Relaxed surfaces of Sr3Pt2Sb2IH (R3m)

Miller indices refer to the conventional cell with roughly a = 4.5 Å, c = 41.1 Å. A slab's termination, or an adsorbate's site, needn't be the most stable one. Unless it was free, the lattice is the bulk crystal's, which may come from another functional.

A (01-18) slab (4 H, 4 I, 8 Pt, 8 Sb and 12 Sr atoms), relaxed in r2SCAN+rVV10 with the first 18 atoms held:
36
Lattice="4.531 0 0 0 17.0872 0 0 0 25.7235" pbc="T T F"
Pt 2.266 3.834 10.825
H 2.266 12.348 10.802
Sr 0 6.125 10.945
Sb 0 14.924 11.143
Sr 2.266 0.307 11.402
I 2.266 8.788 11.353
Sb 0 2.834 11.705
Sr 0 11.478 11.783
Pt 2.266 13.661 11.819
Pt 0 1.431 13.927
H 0 9.945 13.904
Sr 2.266 3.722 14.047
Sb 2.266 12.521 14.245
I 0 6.385 14.455
Sr 0 14.991 14.504
Sb 2.266 0.431 14.807
Sr 2.266 9.075 14.885
Pt 0 11.258 14.921
H 0 14.797 7.756
Pt 0 6.261 8.049
Sr 2.266 8.366 8.001
Sb 2.266 0.145 8.053
I 0 11.053 8.176
Sr 0 2.556 8.409
Sb 2.266 5.121 8.476
Sr 2.266 13.883 8.698
Pt 0 16.1 8.735
Pt 2.266 15.986 16.966
Sr 0 1.281 17.137
Sb 0 10.102 17.373
Sr 2.266 12.576 17.513
I 2.266 4.006 17.6
Sr 0 6.77 17.91
Pt 2.266 8.824 17.926
Sb 0 15.16 17.939
H 2.266 7.439 18.861

A (11-26) slab (5 H, 5 I, 10 Pt, 10 Sb and 15 Sr atoms), relaxed in r2SCAN+rVV10 with the first 16 atoms held:
45
Lattice="7.8479 0 0 2.616 14.2481 0 0 0 26.7784" pbc="T T F"
Sr 2.616 4.32 11.996
H 7.848 4.403 12.023
Sb 3.924 11.323 11.955
Pt 9.156 11.562 12.035
Pt 7.848 5.977 12.552
Sr 6.54 13.349 12.635
Sb 5.232 6.531 12.737
I 1.308 1.334 13.384
Sr 2.616 8.533 13.409
Sr 6.54 3.6 14.144
Sb 7.848 10.603 14.103
H 3.924 3.682 14.171
Pt 5.232 10.841 14.183
Pt 3.924 5.257 14.7
Sr 2.616 12.628 14.783
Sb 1.308 5.811 14.885
H 9.293 8.214 7.627
Sr 2.47 5.982 7.83
Sb 5.309 7.773 8.266
Pt 7.888 7.78 8.416
I 1.258 2.928 8.97
Sr 2.68 9.87 9.204
Sb 8.018 12.129 9.677
Sr 6.601 5.09 9.837
H 3.967 5.179 9.812
Pt 5.454 12.226 10.139
Pt 3.956 6.703 10.427
Sr 2.737 14.102 10.438
Sb 1.335 7.253 10.684
Sr 6.562 9.295 11.15
I 5.326 2.088 11.286
I 5.195 0.64 15.52
Sr 6.573 7.827 15.692
Sb 3.846 9.781 16.114
Sr 2.584 2.984 16.4
Pt 9.082 10.105 16.475
Sr 6.541 11.973 16.865
Pt 7.862 4.895 16.964
Sb 5.283 4.972 17.057
Sr 2.566 7.075 17.623
I 3.968 14.126 17.674
H 1.426 4.696 17.824
Pt 5.401 9.566 18.157
Sb 7.936 9.389 18.755
Sr 2.9 11.127 18.923

A (10-17) slab (4 H, 4 I, 8 Pt, 8 Sb and 12 Sr atoms), relaxed in r2SCAN+rVV10 with the first 14 atoms held:
36
Lattice="4.531 0 0 -2.2655 16.319 0 0 0 27.921" pbc="T T F"
Pt 0 4.59 11.661
Sr 0 13.332 12.056
Sb 2.266 10.83 12.172
H 0 3.215 12.593
I 2.266 0.43 12.9
Sb 0 6.541 13.499
Sr 2.266 3.877 13.725
Pt 2.266 12.506 14.196
Sr 0 9.757 14.48
Pt 2.266 6.791 14.909
Sr 2.266 15.534 15.304
Sb 0 13.031 15.42
H 2.266 5.416 15.841
I 0 2.632 16.148
H 2.266 1.406 7.727
Sr 0 5.03 7.966
Pt 2.266 2.78 8.582
Pt 2.266 7.093 8.73
Sb 0 8.496 8.689
Sr 2.266 10.916 8.902
I 2.266 14.425 9.687
Sr 0 1.684 10.179
Sb 2.266 4.782 10.263
Pt 0 10.068 10.872
Sr 2.266 7.731 11.541
Sb 2.266 8.744 16.71
Sr 0 6.023 17.02
Pt 0 14.78 17.439
Sr 2.266 12 17.874
Pt 0 8.995 18.07
Sr 2.266 1.384 18.414
Sb 2.266 15.286 18.702
H 0 7.711 19.092
I 2.266 4.752 19.366
Sb 0 10.74 20.103
Sr 2.266 8.398 20.186

A (1 1 -2 12) slab (6 H, 6 I, 12 Pt, 12 Sb and 18 Sr atoms), relaxed in r2SCAN+rVV10 with the first 20 atoms held:
54
Lattice="7.8479 0 0 2.616 16.2665 0 0 0 26.1771" pbc="T T F"
Sb 1.308 5.721 10.952
Sr 2.616 2.522 11.534
Sb 7.848 10.549 11.463
H 7.848 2.594 11.582
Pt 5.232 10.758 11.603
Sr 6.54 7.474 12.128
I 3.924 15.541 12.084
Pt 7.848 3.973 12.508
Sr 2.616 12.324 12.653
Sb 5.232 4.459 12.833
Sb 3.924 9.287 13.344
Sr 6.54 1.26 13.415
H 3.924 1.332 13.464
Pt 9.156 9.496 13.484
Sr 2.616 6.212 14.01
I 7.848 14.279 13.965
Pt 3.924 2.711 14.389
Sr 6.54 11.062 14.534
Sb 1.308 3.196 14.714
Sb 7.848 8.025 15.226
Sb 7.958 13.228 7.571
Sr 2.457 5.288 7.934
I 1.229 2.007 8.222
H 1.384 7.604 8.23
Pt 5.46 13.056 8.176
Sr 6.693 10.041 8.449
Sr 2.84 14.782 8.721
Sb 5.285 6.892 8.865
Pt 7.879 6.953 8.932
H 3.916 3.951 9.619
Sb 3.838 11.665 9.57
Pt 9.091 12.067 9.616
Sr 6.574 3.836 9.662
I 5.351 0.566 10.25
Sr 2.637 8.654 10.297
Pt 3.954 5.249 10.654
Sr 6.62 13.669 10.761
Sr 5.235 16.209 15.26
H 7.805 0.067 15.44
Pt 5.187 8.159 15.493
Sr 6.564 5.02 15.808
I 3.85 13.025 15.831
Pt 7.93 1.412 16.366
Sr 2.657 9.816 16.411
Sb 5.36 2.076 16.612
Pt 1.547 6.981 17.014
Sr 9.032 15.134 17.399
Sr 2.634 3.791 17.588
Sb 4.09 6.866 17.569
I 7.94 11.688 17.789
Pt 3.771 0.463 17.856
Sr 6.893 8.432 18.218
H 5.976 15.238 18.267
Sb 1.278 0.651 18.591

A (1 1 -2 15) slab (6 H, 6 I, 12 Pt, 12 Sb and 18 Sr atoms), relaxed in r2SCAN+rVV10 with the first 21 atoms held:
54
Lattice="7.8479 0 0 -1.308 17.6293 0 0 0 25.5781" pbc="T T F"
Sb 0 10.389 10.934
Sr 1.308 7.146 11.172
H 6.54 7.213 11.228
I 0 3.859 11.372
Sr 6.54 0.599 11.595
Sb 6.54 15.135 11.958
Pt 3.924 15.328 12.12
Pt 6.54 8.486 12.295
Sr 5.232 12.007 12.291
Sb 3.924 8.933 12.67
Sr 5.232 5.691 12.908
H 2.616 5.757 12.964
I 3.924 2.403 13.108
Sr 1.308 16.773 13.331
Sb 2.616 13.68 13.694
Pt 0 13.873 13.856
Pt 2.616 7.03 14.031
Sr 1.308 10.551 14.027
Sb 0 7.478 14.406
Sr 1.308 4.235 14.644
H 6.54 4.302 14.7
I -0.158 6.848 7.847
Sr 1.16 10.287 7.905
Sb 0.084 0.52 8.245
Sr 6.457 3.416 8.411
H 0.089 12.566 8.423
Sr 5.373 14.906 8.905
Pt 5.405 0.622 8.965
Sb 3.98 11.777 8.967
Pt 6.581 11.838 9.039
H 2.611 8.735 9.392
Sr 5.287 8.699 9.446
I 3.878 5.199 9.582
Sr 2.678 1.926 9.847
Sb 2.527 16.476 10.157
Pt -0.102 16.852 10.27
Pt 2.661 9.917 10.576
Sr 1.342 13.378 10.6
I -0.062 0.98 14.836
Sr 5.169 15.423 15.006
Pt 3.875 12.251 15.542
Sb 6.471 12.482 15.618
Sr 5.341 9.259 15.727
Pt 6.622 5.499 15.827
Sb 4.075 6.2 16.166
Sr 5.112 2.89 16.602
I 2.662 17.113 16.583
Pt 0.289 10.873 16.792
Sr 1.471 13.762 16.823
Pt 2.499 4.462 17.257
Sr 1.335 7.761 17.324
Sb 2.8 10.759 17.409
H 2.075 2.943 17.538
Sb -0.015 4.548 17.971

A (11-29) slab (6 H, 6 I, 12 Pt, 12 Sb and 18 Sr atoms), relaxed in r2SCAN+rVV10 with the first 22 atoms held:
54
Lattice="7.8479 0 0 -1.308 15.1219 0 0 0 27.4603" pbc="T T F"
Sr 3.924 2.886 11.665
Sr 6.54 13.131 11.748
Sr 2.616 8.143 11.774
H 0 8.221 11.813
Pt 0 9.705 12.56
I 1.308 4.99 12.724
Sb 3.924 15.081 12.729
Pt 2.616 0.184 12.842
Sb 5.232 10.227 12.822
Sr 0 1.868 13.689
Sr 6.54 7.125 13.798
H 3.924 7.203 13.837
Sr 2.616 12.113 13.771
Pt 3.924 8.687 14.583
I 5.232 3.972 14.747
Sb 1.308 9.208 14.846
Sb 0 14.063 14.752
Pt 5.232 14.288 14.866
Sr 3.924 0.85 15.713
Sr 2.616 6.107 15.822
Sr 6.54 11.095 15.795
H 0 6.185 15.861
Sr 2.433 10.443 7.897
H 1.382 12.793 7.905
Sr -1.2 15.078 7.966
Sb 5.259 2.054 8.403
I 1.203 7.224 8.554
Sb 5.282 12.087 8.574
Pt 0.035 12.21 8.678
Pt 2.722 1.987 9.04
Sr 0.054 3.872 9.562
H 3.914 9.312 9.705
Sr 2.676 14.162 9.742
Sr 6.568 9.209 9.766
Pt 3.934 10.724 10.58
Pt 6.414 1.243 10.655
Sb 1.2 0.943 10.809
I 5.319 6.003 10.759
Sb 1.309 11.266 10.867
Sb 3.818 12.992 16.62
I 1.226 2.987 16.729
Pt 0.043 7.597 16.683
Sb 5.318 8.27 16.877
Pt 1.206 13.226 17.036
Sr 6.52 15.022 17.695
Sr 2.507 10.108 17.81
Sr 6.391 5.189 18.004
Pt 3.734 6.864 18.355
Pt 5.377 12.419 18.576
I 5.253 1.903 18.81
H 3.279 5.472 19.002
Sb 1.215 7.077 18.998
Sb 0.047 12.209 19.189
Sr 2.891 13.865 19.609

A (11-20) slab (5 H, 5 I, 10 Pt, 10 Sb and 15 Sr atoms), relaxed in r2SCAN+rVV10:
45
Lattice="7.8479 0 0 2.616 13.5085 0 0 0 24.462" pbc="T T F"
H 9.287 11.184 6.84
Sb 5.118 2.038 7.447
Sb 5.277 11.308 7.625
I 5.214 6.635 7.744
Sr 2.656 9.219 7.695
Pt 7.867 11.147 7.71
Sr 7.703 4.122 7.758
Sr 10.409 13.377 7.824
Pt 2.579 2.341 8.021
Pt 6.323 2.329 9.799
I 9.092 6.655 9.781
Sr 6.508 9.05 9.785
Sr 3.862 4.284 9.858
Sr 6.458 13.478 9.927
H 3.897 9.152 9.96
Pt 3.915 10.801 9.97
Sb 9.109 11.288 10.035
Sb 1.103 2.095 10.086
Sb 5.159 2.184 12.231
Pt 2.523 2.47 12.231
Sr 7.697 4.328 12.231
I 5.16 6.649 12.231
Sr 2.573 8.992 12.231
H 7.732 9.049 12.231
Pt 7.761 10.698 12.231
Sb 5.187 11.301 12.231
Sr 10.322 13.391 12.231
Sb 1.103 2.095 14.376
Sb 9.109 11.288 14.427
H 3.897 9.152 14.502
Pt 3.915 10.801 14.492
Sr 6.458 13.478 14.535
Sr 3.862 4.284 14.604
Pt 6.323 2.329 14.663
I 9.092 6.655 14.681
Sr 6.508 9.05 14.677
Pt 2.579 2.341 16.441
Sr 10.409 13.377 16.638
Sr 7.703 4.122 16.704
I 5.214 6.635 16.718
Sr 2.656 9.219 16.767
Pt 7.867 11.147 16.752
Sb 5.277 11.308 16.837
Sb 5.118 2.038 17.015
H 9.287 11.184 17.622
